Relaxed structures from a DFT study of Pt on Te's site in free-standing monolayer 2H-MoTe2

They can include metastable forms and reference structures, such as a clean host or a free molecule. Learned potentials proposed many of the starting structures, and made any amorphous part.

A slab (Mo36PtTe71), relaxed in HSE06:
108
Lattice="21.0747 0 0 -10.5374 18.2512 0 0 0 20" pbc="T T F"
Te 0 2.029 8.2
Te 3.519 2.043 8.165
Te 7.031 2.029 8.233
Te 14.043 2.03 8.234
Te 17.556 2.044 8.166
Te -1.773 5.068 8.166
Te 1.772 5.068 8.165
Te 8.783 5.071 8.25
Te 12.292 5.071 8.25
Te -3.517 8.116 8.234
Te 3.517 8.116 8.234
Te 7.026 8.112 8.249
Te 14.048 8.112 8.25
Te -1.757 11.153 8.243
Te 1.756 11.153 8.242
Te 8.782 11.152 8.249
Te 12.293 11.152 8.25
Te -7.023 14.189 8.234
Te -3.513 14.195 8.242
Te 3.512 14.195 8.242
Te 7.022 14.189 8.233
Te -8.791 17.224 8.165
Te -1.756 17.238 8.242
Te 1.756 17.238 8.242
Te 8.791 17.224 8.165
Te 10.537 2.029 8.267
Te 5.265 5.068 8.264
Te 15.81 5.067 8.265
Te 0 8.096 8.262
Te 10.537 8.112 8.269
Te -5.27 11.153 8.267
Te 5.27 11.153 8.266
Te 0 14.195 8.262
Te 10.538 14.2 8.263
Te -5.282 17.245 8.262
Te 5.281 17.245 8.261
Mo 1.793 3.064 9.944
Mo 19.283 3.063 9.944
Mo 10.536 18.209 9.943
Mo 3.439 0.043 9.992
Mo 7.035 0.018 10.028
Mo 14.04 0.017 10.028
Mo 17.635 0.043 9.992
Mo 5.251 3.002 10.016
Mo 8.764 3.049 10.04
Mo 12.31 3.049 10.04
Mo 15.824 3.002 10.017
Mo 0 5.999 9.993
Mo -3.469 6.087 10.017
Mo 3.469 6.087 10.016
Mo 7.035 6.09 10.038
Mo 10.537 6.072 10.045
Mo 14.039 6.09 10.039
Mo -1.777 9.125 10.029
Mo 1.776 9.125 10.029
Mo 5.267 9.107 10.04
Mo 8.77 9.132 10.045
Mo 12.304 9.131 10.045
Mo 15.808 9.107 10.041
Mo -3.501 12.175 10.038
Mo 0 12.151 10.036
Mo 3.5 12.175 10.038
Mo 7.04 12.178 10.039
Mo 10.537 12.156 10.038
Mo 14.035 12.179 10.04
Mo -8.756 15.245 10.016
Mo -5.279 15.192 10.029
Mo -1.771 15.217 10.036
Mo 1.77 15.217 10.036
Mo 5.278 15.192 10.028
Mo 8.756 15.245 10.015
Mo 0 18.237 10.038
Pt 0.002 2.026 11.568
Te 3.443 2.033 11.799
Te 7.005 2.028 11.825
Te 10.537 2.027 11.813
Te 14.069 2.028 11.825
Te 17.632 2.032 11.799
Te -1.725 5.007 11.8
Te 1.725 5.007 11.799
Te 5.246 5.057 11.787
Te 8.775 5.068 11.834
Te 12.299 5.068 11.835
Te 15.828 5.056 11.788
Te -3.503 8.094 11.826
Te 0 8.063 11.773
Te 3.503 8.094 11.825
Te 7.02 8.108 11.835
Te 10.537 8.112 11.823
Te 14.054 8.108 11.835
Te -1.755 11.144 11.827
Te 1.755 11.144 11.827
Te -5.268 11.154 11.814
Te 5.268 11.154 11.813
Te 8.782 11.159 11.834
Te 12.292 11.159 11.835
Te -7.036 14.213 11.825
Te -3.52 14.202 11.827
Te 0 14.195 11.811
Te 3.52 14.201 11.827
Te 7.035 14.213 11.824
Te 10.537 14.222 11.787
Te -1.765 17.241 11.827
Te 1.765 17.24 11.827
Te -8.821 17.296 11.799
Te -5.311 17.262 11.772
Te 5.311 17.261 11.772
Te 8.819 17.295 11.798

A slab (Mo36PtTe71, net moment 2 μB), relaxed in HSE06:
108
Lattice="21.0747 0 0 -10.5374 18.2512 0 0 0 20" pbc="T T F"
Te -1.78 5.134 8.128
Te -8.739 17.186 8.129
Te -0.021 2.016 8.233
Te 3.501 2.036 8.215
Te 17.549 2.019 8.246
Te 1.757 5.057 8.215
Te 8.767 17.229 8.245
Te 7.025 2.031 8.266
Te 10.53 2.032 8.29
Te 14.045 2.033 8.278
Te 5.253 5.061 8.299
Te 8.773 5.069 8.285
Te 12.287 5.07 8.284
Te 15.804 5.082 8.265
Te -3.521 8.132 8.261
Te 0.007 8.112 8.281
Te 3.515 8.11 8.266
Te 7.02 8.105 8.285
Te 10.529 8.107 8.288
Te 14.042 8.116 8.271
Te 5.268 11.145 8.29
Te 8.778 11.148 8.284
Te 12.293 11.144 8.271
Te -5.264 11.156 8.276
Te -1.75 11.163 8.265
Te 1.761 11.159 8.273
Te -7.012 14.178 8.26
Te -3.502 14.196 8.265
Te 0.006 14.199 8.284
Te 3.516 14.194 8.284
Te 7.026 14.188 8.278
Te 10.547 14.187 8.265
Te -5.266 17.243 8.282
Te -1.749 17.239 8.273
Te 1.757 17.242 8.284
Te 5.248 17.225 8.257
Mo 3.446 0.009 10.017
Mo 1.762 3.046 9.989
Mo 15.812 3.059 10.047
Mo -1.795 3.224 9.961
Mo -0.026 6.023 10.017
Mo -3.481 6.088 10.032
Mo -1.767 9.136 10.049
Mo -8.762 15.234 10.032
Mo -5.265 15.195 10.049
Mo 8.799 15.206 10.047
Mo -10.403 18.127 9.961
Mo 6.992 18.231 10.045
Mo 7.039 0.015 10.057
Mo 10.536 -0.001 10.071
Mo 14.062 0 10.066
Mo 5.243 2.997 10.053
Mo 8.763 3.045 10.073
Mo 12.294 3.042 10.071
Mo 3.461 6.084 10.053
Mo 7.022 6.082 10.073
Mo 10.531 6.078 10.074
Mo 14.053 6.094 10.06
Mo 1.776 9.131 10.057
Mo 5.262 9.108 10.072
Mo 8.773 9.123 10.074
Mo 12.292 9.124 10.067
Mo 15.8 9.126 10.058
Mo -3.501 12.174 10.059
Mo 0.002 12.163 10.063
Mo 3.511 12.168 10.071
Mo 7.025 12.167 10.071
Mo 10.547 12.164 10.06
Mo 14.046 12.162 10.058
Mo -1.759 15.214 10.063
Mo 1.764 15.214 10.07
Mo 5.274 15.22 10.066
Pt -0.16 1.936 11.451
Te 3.429 2.012 11.823
Te 14.071 2.038 11.847
Te 17.625 2.047 11.797
Te 1.701 5.006 11.823
Te 5.233 5.049 11.826
Te 15.829 5.083 11.828
Te -3.509 8.107 11.833
Te 0.001 8.079 11.802
Te -1.754 11.15 11.85
Te -5.264 11.156 11.842
Te -7.027 14.201 11.834
Te -3.515 14.199 11.849
Te 0 14.195 11.848
Te 7.044 14.209 11.847
Te 10.561 14.208 11.828
Te -5.297 17.254 11.802
Te 8.829 17.28 11.799
Te 7.001 2.024 11.857
Te 10.531 2.03 11.854
Te -1.738 5.077 11.872
Te 8.771 5.067 11.864
Te 12.3 5.072 11.854
Te 3.497 8.093 11.857
Te 7.017 8.104 11.864
Te 10.535 8.11 11.857
Te 14.051 8.114 11.854
Te 1.755 11.148 11.855
Te 5.267 11.147 11.854
Te 8.786 11.158 11.854
Te 12.296 11.153 11.854
Te 3.52 14.197 11.856
Te -8.767 17.25 11.872
Te -1.762 17.239 11.855
Te 1.761 17.244 11.855
Te 5.269 17.237 11.863

A slab (Mo36PtTe71, charge -1, net moment 1 μB), relaxed in r2SCAN+rVV10:
108
Lattice="21.2375 0 0 -10.6187 18.3922 0 0 0 20" pbc="T T F"
Te 3.6 2.033 8.139
Te 17.634 2.032 8.136
Te 7.106 2.033 8.238
Te 14.129 2.033 8.237
Te 0 2.084 8.219
Te -1.778 5.12 8.206
Te 1.778 5.12 8.206
Te -8.861 17.377 8.196
Te 8.861 17.377 8.196
Te 10.617 2.036 8.27
Te 5.308 5.1 8.276
Te 8.852 5.109 8.261
Te 12.383 5.108 8.26
Te 15.928 5.099 8.274
Te -3.544 8.179 8.255
Te 0 8.179 8.265
Te 3.543 8.179 8.257
Te 7.079 8.176 8.27
Te 10.618 8.179 8.283
Te 14.157 8.176 8.269
Te -5.313 11.242 8.284
Te -1.772 11.24 8.263
Te 1.771 11.24 8.263
Te 5.312 11.242 8.284
Te 8.851 11.247 8.272
Te 12.386 11.247 8.272
Te -7.08 14.307 8.254
Te -3.538 14.3 8.257
Te -0.001 14.298 8.273
Te 3.537 14.3 8.257
Te 7.079 14.307 8.253
Te 10.619 14.325 8.287
Te -5.311 17.368 8.274
Te -1.765 17.359 8.252
Te 1.763 17.359 8.251
Te 5.309 17.367 8.271
Mo 19.314 3.045 9.948
Mo 3.495 0.041 10.014
Mo 7.103 0.008 10.045
Mo 14.134 0.007 10.043
Mo 17.74 0.041 10.012
Mo 1.92 3.048 9.951
Mo 5.317 3.002 10.027
Mo 15.92 3.002 10.025
Mo -3.515 6.135 10.038
Mo 0.001 6.117 10.03
Mo 3.513 6.135 10.04
Mo -8.822 15.373 10.045
Mo 8.822 15.373 10.044
Mo 10.619 18.386 9.981
Mo 8.843 3.065 10.055
Mo 12.392 3.065 10.054
Mo 7.092 6.129 10.056
Mo 10.618 6.12 10.062
Mo 14.144 6.128 10.055
Mo -1.78 9.201 10.055
Mo 1.779 9.202 10.055
Mo 5.306 9.186 10.065
Mo 8.841 9.205 10.069
Mo 12.395 9.205 10.068
Mo 15.93 9.185 10.064
Mo 0 12.25 10.061
Mo -3.53 12.27 10.063
Mo 3.529 12.27 10.063
Mo 7.092 12.279 10.066
Mo 10.618 12.264 10.066
Mo 14.145 12.279 10.066
Mo -5.311 15.307 10.052
Mo -1.779 15.328 10.057
Mo 1.778 15.328 10.056
Mo 5.309 15.307 10.051
Mo -0.001 18.372 10.054
Pt -0.001 2.167 11.438
Te 7.077 2.035 11.848
Te 10.618 2.035 11.839
Te 14.159 2.035 11.846
Te 17.714 2.03 11.85
Te -1.748 5.03 11.807
Te 1.747 5.033 11.811
Te 5.292 5.078 11.808
Te 15.944 5.077 11.806
Te -0.001 8.153 11.829
Te -5.31 11.242 11.846
Te 5.31 11.243 11.846
Te 0 14.303 11.843
Te 10.618 14.349 11.823
Te -5.337 17.389 11.801
Te 5.335 17.388 11.8
Te -8.882 17.453 11.828
Te 8.88 17.453 11.826
Te 3.521 2.032 11.851
Te 8.846 5.102 11.857
Te 12.391 5.102 11.856
Te -3.531 8.153 11.852
Te 3.529 8.154 11.853
Te 7.074 8.166 11.859
Te 10.618 8.174 11.851
Te 14.163 8.165 11.858
Te -1.77 11.233 11.857
Te 1.769 11.233 11.858
Te 8.85 11.251 11.864
Te 12.387 11.251 11.864
Te -7.088 14.33 11.856
Te -3.543 14.309 11.857
Te 3.542 14.31 11.857
Te 7.087 14.331 11.855
Te -1.773 17.367 11.852
Te 1.773 17.367 11.852

A slab (Mo36PtTe71, charge -1, net moment 1 μB), relaxed in r2SCAN+rVV10:
108
Lattice="21.2375 0 0 -10.6187 18.3922 0 0 0 20" pbc="T T F"
Te -1.792 5.17 8.134
Te -8.809 17.322 8.135
Te -0.037 2.023 8.213
Te 17.683 2.045 8.203
Te 3.527 2.052 8.195
Te 1.77 5.095 8.195
Te -3.545 8.205 8.238
Te -7.056 14.285 8.238
Te 8.842 17.356 8.202
Te 7.077 2.043 8.255
Te 10.614 2.045 8.285
Te 14.151 2.044 8.256
Te 5.293 5.1 8.287
Te 8.842 5.108 8.274
Te 12.385 5.109 8.272
Te 15.935 5.113 8.274
Te 0.003 8.177 8.271
Te 3.538 8.173 8.255
Te 7.074 8.169 8.274
Te 10.614 8.172 8.285
Te 14.156 8.178 8.262
Te -5.304 11.244 8.271
Te 1.772 11.244 8.258
Te 5.308 11.235 8.285
Te 8.847 11.237 8.271
Te 12.39 11.236 8.262
Te -1.763 11.251 8.252
Te -3.527 14.306 8.252
Te 0.005 14.308 8.274
Te 3.538 14.303 8.264
Te 7.075 14.298 8.256
Te 10.626 14.309 8.274
Te -5.307 17.372 8.271
Te -1.765 17.371 8.258
Te 1.767 17.371 8.264
Te 5.304 17.367 8.264
Mo -1.829 3.207 9.944
Mo -10.53 18.271 9.945
Mo 3.482 0.017 10.011
Mo 17.71 0.005 10.027
Mo 5.282 3.02 10.045
Mo 15.937 3.041 10.037
Mo 1.771 3.067 9.979
Mo -0.015 6.074 10.01
Mo 3.487 6.13 10.045
Mo -3.49 6.168 10.024
Mo -1.788 9.213 10.044
Mo -5.305 15.303 10.044
Mo 8.832 15.346 10.037
Mo -8.792 15.351 10.024
Mo 7.094 0.01 10.052
Mo 14.149 0.006 10.055
Mo 8.827 3.068 10.068
Mo 12.399 3.068 10.066
Mo 7.076 6.129 10.068
Mo 10.614 6.12 10.071
Mo 14.153 6.143 10.056
Mo -5.308 9.192 10.055
Mo 1.786 9.205 10.052
Mo 5.3 9.177 10.068
Mo 8.837 9.198 10.071
Mo 12.397 9.201 10.065
Mo -7.082 12.266 10.055
Mo -3.523 12.272 10.055
Mo 0.002 12.254 10.058
Mo 3.527 12.266 10.064
Mo 7.086 12.269 10.066
Mo 10.626 12.251 10.056
Mo -1.775 15.333 10.058
Mo 1.778 15.332 10.062
Mo 5.309 15.316 10.055
Mo -0.003 18.38 10.064
Pt -0.112 1.98 11.436
Te 3.45 2.03 11.825
Te 10.616 2.043 11.849
Te 17.778 2.063 11.805
Te 1.713 5.038 11.824
Te -1.75 5.099 11.847
Te 5.27 5.087 11.825
Te 15.964 5.109 11.806
Te -0.003 8.141 11.8
Te -3.531 8.176 11.846
Te -5.303 11.244 11.84
Te 5.307 11.238 11.848
Te -7.074 14.312 11.847
Te 0.001 14.306 11.845
Te 10.637 14.336 11.806
Te -8.85 17.393 11.846
Te -5.34 17.385 11.801
Te 5.328 17.381 11.828
Te 8.904 17.428 11.806
Te 7.051 2.038 11.856
Te 14.182 2.045 11.853
Te 8.838 5.104 11.866
Te 12.399 5.109 11.86
Te 3.52 8.154 11.856
Te 7.069 8.167 11.866
Te 10.619 8.175 11.854
Te 14.166 8.175 11.858
Te -1.766 11.238 11.852
Te 1.766 11.234 11.858
Te 8.854 11.249 11.86
Te 12.393 11.246 11.858
Te -3.54 14.31 11.852
Te 3.545 14.308 11.858
Te 7.092 14.324 11.852
Te -1.777 17.371 11.858
Te 1.775 17.374 11.858

A slab (Mo36PtTe71, charge -1, net moment 3 μB), relaxed in r2SCAN+rVV10:
108
Lattice="21.2375 0 0 -10.6187 18.3922 0 0 0 20" pbc="T T F"
Te 17.628 2.005 8.136
Te 8.781 17.328 8.134
Te 3.603 2.044 8.172
Te 0.02 2.057 8.203
Te 1.804 5.167 8.166
Te 7.099 2.044 8.267
Te 10.619 2.04 8.269
Te 14.134 2.036 8.253
Te -1.737 5.086 8.256
Te 5.332 5.123 8.251
Te 8.866 5.115 8.272
Te 12.397 5.112 8.272
Te 15.943 5.094 8.269
Te -3.534 8.163 8.266
Te 0.005 8.192 8.251
Te 3.551 8.192 8.267
Te 7.093 8.187 8.272
Te 10.633 8.182 8.28
Te 14.17 8.173 8.284
Te -5.312 11.238 8.282
Te -1.777 11.235 8.278
Te 1.764 11.245 8.263
Te 5.306 11.243 8.269
Te 8.855 11.246 8.272
Te 12.394 11.25 8.284
Te -7.087 14.315 8.267
Te -3.548 14.302 8.278
Te -0.014 14.298 8.27
Te 3.516 14.292 8.256
Te 7.06 14.288 8.254
Te 10.613 14.324 8.268
Te 5.271 17.348 8.252
Te -8.853 17.411 8.258
Te -5.292 17.367 8.25
Te -1.769 17.363 8.264
Te 1.747 17.357 8.256
Mo 3.596 0.052 10.035
Mo 15.937 3.016 10.031
Mo 19.331 2.958 9.953
Mo 5.312 3.075 10.038
Mo 1.933 3.167 9.957
Mo -3.516 6.117 10.047
Mo 3.548 6.128 10.038
Mo 0.077 6.151 10.033
Mo 5.286 15.304 10.044
Mo -8.852 15.352 10.047
Mo 8.814 15.36 10.032
Mo 10.454 18.328 9.954
Mo 3.507 18.384 10.044
Mo 7.074 18.388 10.003
Mo 8.861 3.069 10.063
Mo 12.387 3.065 10.061
Mo 7.092 6.139 10.058
Mo 10.632 6.136 10.07
Mo 14.17 6.118 10.065
Mo -5.293 9.19 10.074
Mo -1.766 9.182 10.062
Mo 1.764 9.209 10.056
Mo 5.319 9.205 10.063
Mo 8.86 9.205 10.069
Mo 12.399 9.202 10.075
Mo -7.076 12.278 10.074
Mo -3.544 12.259 10.072
Mo -0.002 12.259 10.066
Mo 3.529 12.262 10.061
Mo 7.078 12.26 10.061
Mo 10.613 12.279 10.065
Mo -5.32 15.339 10.062
Mo -1.774 15.327 10.066
Mo 1.758 15.321 10.059
Mo -3.534 18.382 10.057
Mo -0.006 18.383 10.061
Pt 0.119 2.107 11.355
Te 7.073 2.048 11.84
Te 14.165 2.032 11.84
Te -1.699 4.996 11.768
Te 5.313 5.112 11.837
Te 15.962 5.069 11.83
Te 0.01 8.164 11.849
Te 3.54 8.168 11.839
Te 7.073 14.318 11.839
Te 10.6 14.353 11.832
Te 5.305 17.368 11.809
Te -8.913 17.486 11.769
Te 10.622 2.039 11.855
Te 17.711 1.992 11.854
Te 3.529 2.062 11.852
Te 1.781 5.094 11.855
Te 8.856 5.112 11.857
Te 12.402 5.104 11.861
Te -3.52 8.138 11.859
Te 7.086 8.179 11.857
Te 10.628 8.18 11.865
Te 14.174 8.164 11.862
Te -5.31 11.239 11.866
Te -1.771 11.227 11.857
Te 1.767 11.238 11.86
Te 5.306 11.245 11.855
Te 8.851 11.254 11.861
Te 12.387 11.258 11.862
Te -7.101 14.341 11.858
Te -3.551 14.31 11.857
Te -0.007 14.301 11.858
Te 3.53 14.303 11.854
Te -5.313 17.384 11.852
Te -1.773 17.37 11.86
Te 1.762 17.363 11.854
Te 8.81 17.407 11.856

A slab (Mo36PtTe71, charge -1, net moment 1 μB), relaxed in HSE06:
108
Lattice="21.0747 0 0 -10.5374 18.2512 0 0 0 20" pbc="T T F"
Te 3.579 2.015 8.142
Te 17.496 2.015 8.142
Te 7.055 2.017 8.245
Te 14.02 2.017 8.245
Te 0 2.071 8.243
Te -1.765 5.085 8.22
Te 1.765 5.085 8.219
Te -8.795 17.245 8.206
Te 8.795 17.245 8.206
Te 10.537 2.022 8.278
Te 5.27 5.061 8.282
Te 8.786 5.071 8.266
Te 12.289 5.071 8.266
Te 15.805 5.061 8.282
Te -3.516 8.12 8.262
Te 0 8.131 8.262
Te 3.516 8.12 8.262
Te 7.025 8.114 8.277
Te 10.537 8.117 8.291
Te 14.049 8.114 8.277
Te -5.273 11.158 8.291
Te -1.759 11.159 8.27
Te 1.759 11.159 8.27
Te 5.273 11.158 8.291
Te 8.784 11.16 8.278
Te 12.291 11.16 8.278
Te -7.026 14.197 8.261
Te -3.51 14.192 8.264
Te 0 14.192 8.281
Te 3.51 14.192 8.264
Te 7.026 14.197 8.261
Te 10.537 14.214 8.296
Te -5.269 17.234 8.282
Te -1.75 17.227 8.258
Te 1.75 17.227 8.258
Te 5.269 17.234 8.282
Mo 3.468 0.04 10.014
Mo 7.05 0.008 10.045
Mo 14.024 0.008 10.044
Mo 17.606 0.039 10.014
Mo 1.919 3.015 9.954
Mo 5.279 2.979 10.027
Mo 15.795 2.979 10.026
Mo 19.155 3.015 9.954
Mo -3.495 6.095 10.038
Mo 0 6.1 10.028
Mo 3.495 6.094 10.038
Mo -8.754 15.255 10.046
Mo 8.754 15.255 10.046
Mo 10.537 18.242 9.984
Mo 8.776 3.045 10.054
Mo 12.298 3.045 10.054
Mo 7.041 6.082 10.055
Mo 10.537 6.073 10.062
Mo 14.034 6.082 10.055
Mo -5.266 9.118 10.064
Mo -1.765 9.135 10.054
Mo 1.765 9.136 10.054
Mo 5.266 9.117 10.064
Mo 8.773 9.135 10.068
Mo 12.302 9.136 10.068
Mo -3.504 12.179 10.063
Mo 0 12.159 10.061
Mo 3.503 12.179 10.062
Mo 7.04 12.185 10.066
Mo 10.537 12.166 10.066
Mo 14.034 12.185 10.066
Mo -5.27 15.188 10.052
Mo -1.766 15.213 10.057
Mo 1.765 15.213 10.057
Mo 5.27 15.187 10.051
Mo 0 18.231 10.054
Pt 0 2.162 11.477
Te 3.506 2.013 11.849
Te 7.025 2.02 11.84
Te 10.537 2.021 11.831
Te 14.049 2.02 11.84
Te 17.568 2.013 11.85
Te -1.736 5.001 11.796
Te 1.736 5.002 11.796
Te 5.254 5.04 11.8
Te 15.821 5.04 11.8
Te -3.503 8.095 11.845
Te 0 8.105 11.83
Te 3.503 8.095 11.845
Te 10.537 8.111 11.843
Te -5.27 11.158 11.839
Te -1.757 11.151 11.85
Te 1.757 11.151 11.85
Te 5.27 11.158 11.839
Te -7.033 14.22 11.85
Te 0 14.196 11.836
Te 7.033 14.22 11.85
Te 10.537 14.236 11.815
Te -1.759 17.235 11.846
Te 1.759 17.235 11.846
Te -8.812 17.316 11.82
Te -5.294 17.254 11.793
Te 5.294 17.254 11.793
Te 8.812 17.316 11.82
Te 8.779 5.064 11.85
Te 12.296 5.064 11.85
Te 7.02 8.103 11.85
Te 14.055 8.103 11.85
Te 8.783 11.164 11.858
Te 12.292 11.164 11.858
Te -3.515 14.201 11.851
Te 3.515 14.201 11.851

A slab (Mo36PtTe71, charge -1, net moment 3 μB), relaxed in HSE06:
108
Lattice="21.0747 0 0 -10.5374 18.2512 0 0 0 20" pbc="T T F"
Te 8.709 17.194 8.132
Te 0.012 2.047 8.238
Te 3.579 2.03 8.197
Te 17.49 1.987 8.151
Te 1.793 5.132 8.162
Te -5.246 17.232 8.247
Te 7.051 2.026 8.267
Te 10.54 2.025 8.269
Te 14.023 2.019 8.253
Te -1.727 5.047 8.261
Te 5.293 5.085 8.254
Te 8.8 5.075 8.273
Te 12.304 5.071 8.271
Te 15.825 5.052 8.279
Te -3.507 8.102 8.263
Te 0.004 8.13 8.251
Te 3.523 8.13 8.269
Te 7.04 8.124 8.269
Te 10.553 8.118 8.278
Te 14.063 8.108 8.283
Te -5.271 11.151 8.28
Te -1.764 11.151 8.275
Te 1.75 11.162 8.259
Te 5.265 11.157 8.268
Te 8.787 11.158 8.269
Te 12.299 11.164 8.283
Te -7.034 14.208 8.27
Te -3.522 14.194 8.278
Te -0.014 14.19 8.268
Te 3.49 14.184 8.255
Te 7.008 14.18 8.259
Te 10.529 14.213 8.266
Te -1.755 17.231 8.265
Te 1.733 17.225 8.256
Te 5.228 17.217 8.258
Te -8.788 17.285 8.28
Mo 3.589 0.042 10.039
Mo 19.177 2.939 9.962
Mo 15.806 2.983 10.031
Mo 5.289 3.055 10.037
Mo 1.904 3.16 9.961
Mo -3.486 6.081 10.044
Mo 0.082 6.107 10.027
Mo 3.522 6.081 10.033
Mo 1.75 9.146 10.047
Mo 5.243 15.187 10.04
Mo 8.753 15.242 10.03
Mo 12.282 15.223 10.045
Mo 3.475 18.246 10.04
Mo 7.019 18.236 10.007
Mo 10.341 18.177 9.967
Mo 8.795 3.043 10.056
Mo 12.293 3.041 10.055
Mo 7.04 6.095 10.051
Mo 10.553 6.087 10.061
Mo 14.059 6.071 10.059
Mo -5.251 9.12 10.065
Mo -1.758 9.115 10.053
Mo 5.281 9.135 10.054
Mo 8.794 9.134 10.06
Mo 12.305 9.131 10.065
Mo -7.02 12.183 10.065
Mo -3.518 12.167 10.063
Mo -0.001 12.166 10.056
Mo 3.501 12.169 10.052
Mo 7.025 12.163 10.053
Mo 10.529 12.185 10.056
Mo -5.279 15.227 10.058
Mo -1.761 15.21 10.058
Mo 1.744 15.203 10.051
Mo -3.506 18.24 10.053
Mo -0.005 18.243 10.055
Pt 0.131 2.065 11.401
Te 7.028 2.031 11.832
Te 10.542 2.023 11.842
Te 14.05 2.014 11.833
Te 17.564 1.973 11.848
Te 3.516 2.05 11.836
Te -1.687 4.965 11.761
Te 15.841 5.031 11.814
Te 5.276 5.078 11.824
Te 8.79 5.074 11.841
Te 12.307 5.065 11.848
Te -3.492 8.082 11.848
Te 0.009 8.107 11.832
Te 3.512 8.109 11.822
Te 7.033 8.118 11.842
Te 10.549 8.116 11.848
Te 14.066 8.101 11.846
Te -1.758 11.144 11.84
Te -5.269 11.152 11.85
Te 1.753 11.155 11.844
Te 5.265 11.158 11.839
Te 8.783 11.164 11.845
Te 12.292 11.17 11.844
Te -7.047 14.227 11.844
Te -3.524 14.199 11.842
Te -0.007 14.191 11.842
Te 3.501 14.192 11.84
Te 7.018 14.204 11.824
Te 10.517 14.235 11.825
Te -1.757 17.236 11.846
Te 1.746 17.229 11.841
Te 5.256 17.232 11.8
Te -8.843 17.343 11.757
Te 1.768 5.068 11.854
Te -5.261 17.244 11.853
Te 8.728 17.261 11.868

A slab (Mo36PtTe71, charge -2, net moment 2 μB), relaxed in r2SCAN+rVV10:
108
Lattice="21.2375 0 0 -10.6187 18.3922 0 0 0 20" pbc="T T F"
Te 3.596 2.032 8.158
Te 7.104 2.033 8.239
Te 14.137 2.032 8.238
Te 17.648 2.02 8.151
Te 0.021 2.056 8.215
Te -1.763 5.114 8.201
Te 1.788 5.164 8.158
Te -3.538 8.181 8.242
Te 3.543 8.201 8.239
Te 1.765 11.252 8.248
Te -7.073 14.303 8.243
Te 3.524 14.3 8.245
Te 7.059 14.293 8.239
Te 8.804 17.339 8.151
Te -8.841 17.374 8.201
Te -1.762 17.361 8.248
Te 1.757 17.36 8.245
Te 10.62 2.037 8.269
Te 5.305 5.107 8.271
Te 8.853 5.108 8.26
Te 12.391 5.107 8.26
Te 15.941 5.097 8.27
Te 0.001 8.192 8.253
Te 7.08 8.178 8.26
Te 10.621 8.176 8.276
Te 14.163 8.172 8.265
Te -5.309 11.24 8.273
Te -1.771 11.246 8.252
Te 5.305 11.244 8.269
Te 8.848 11.243 8.26
Te 12.389 11.245 8.265
Te -3.535 14.301 8.252
Te -0.004 14.303 8.262
Te 10.614 14.322 8.271
Te -5.293 17.363 8.253
Te 5.287 17.358 8.255
Mo 19.35 3.049 9.946
Mo 1.918 3.151 9.937
Mo 10.547 18.299 9.946
Mo 3.55 0.023 10.013
Mo 17.708 0.006 10.004
Mo 5.321 3.016 10.023
Mo 15.928 3.007 10.023
Mo -3.503 6.144 10.028
Mo 0.026 6.128 10.013
Mo 7.09 6.137 10.047
Mo 3.503 6.166 10.023
Mo -1.781 9.209 10.042
Mo 1.78 9.22 10.04
Mo -5.304 15.311 10.043
Mo 1.769 15.327 10.049
Mo 5.292 15.302 10.038
Mo -8.819 15.352 10.028
Mo 8.798 15.356 10.024
Mo -3.514 18.389 10.041
Mo 3.509 18.39 10.038
Mo 8.846 3.064 10.052
Mo 12.396 3.064 10.052
Mo 10.622 6.121 10.058
Mo 14.156 6.126 10.05
Mo -5.3 9.186 10.055
Mo 5.307 9.194 10.052
Mo 8.842 9.204 10.058
Mo 12.398 9.202 10.06
Mo -7.084 12.275 10.055
Mo -3.529 12.268 10.053
Mo -0.002 12.258 10.05
Mo 3.522 12.272 10.051
Mo 7.081 12.269 10.052
Mo 10.614 12.262 10.051
Mo -1.774 15.327 10.051
Mo 0 18.372 10.051
Pt 0.077 2.09 11.356
Te 3.508 2.044 11.824
Te 7.073 2.035 11.84
Te 10.62 2.036 11.836
Te 14.168 2.032 11.838
Te 17.733 2.019 11.83
Te -1.726 5.033 11.788
Te 1.754 5.082 11.824
Te 5.28 5.092 11.791
Te 8.843 5.105 11.847
Te 12.398 5.103 11.849
Te 15.964 5.079 11.8
Te -3.523 8.155 11.843
Te 0.003 8.163 11.81
Te 3.528 8.174 11.84
Te 7.073 8.171 11.847
Te 10.62 8.175 11.843
Te 14.169 8.165 11.848
Te -5.307 11.241 11.838
Te -1.769 11.236 11.846
Te 1.765 11.241 11.848
Te 5.303 11.245 11.836
Te 8.848 11.251 11.849
Te 12.386 11.253 11.848
Te -7.087 14.329 11.843
Te -3.542 14.308 11.846
Te -0.003 14.304 11.839
Te 3.534 14.307 11.847
Te 7.073 14.32 11.839
Te 10.61 14.351 11.8
Te -8.893 17.446 11.789
Te -5.318 17.379 11.81
Te -1.771 17.366 11.848
Te 1.769 17.364 11.847
Te 5.317 17.375 11.798
Te 8.846 17.414 11.83
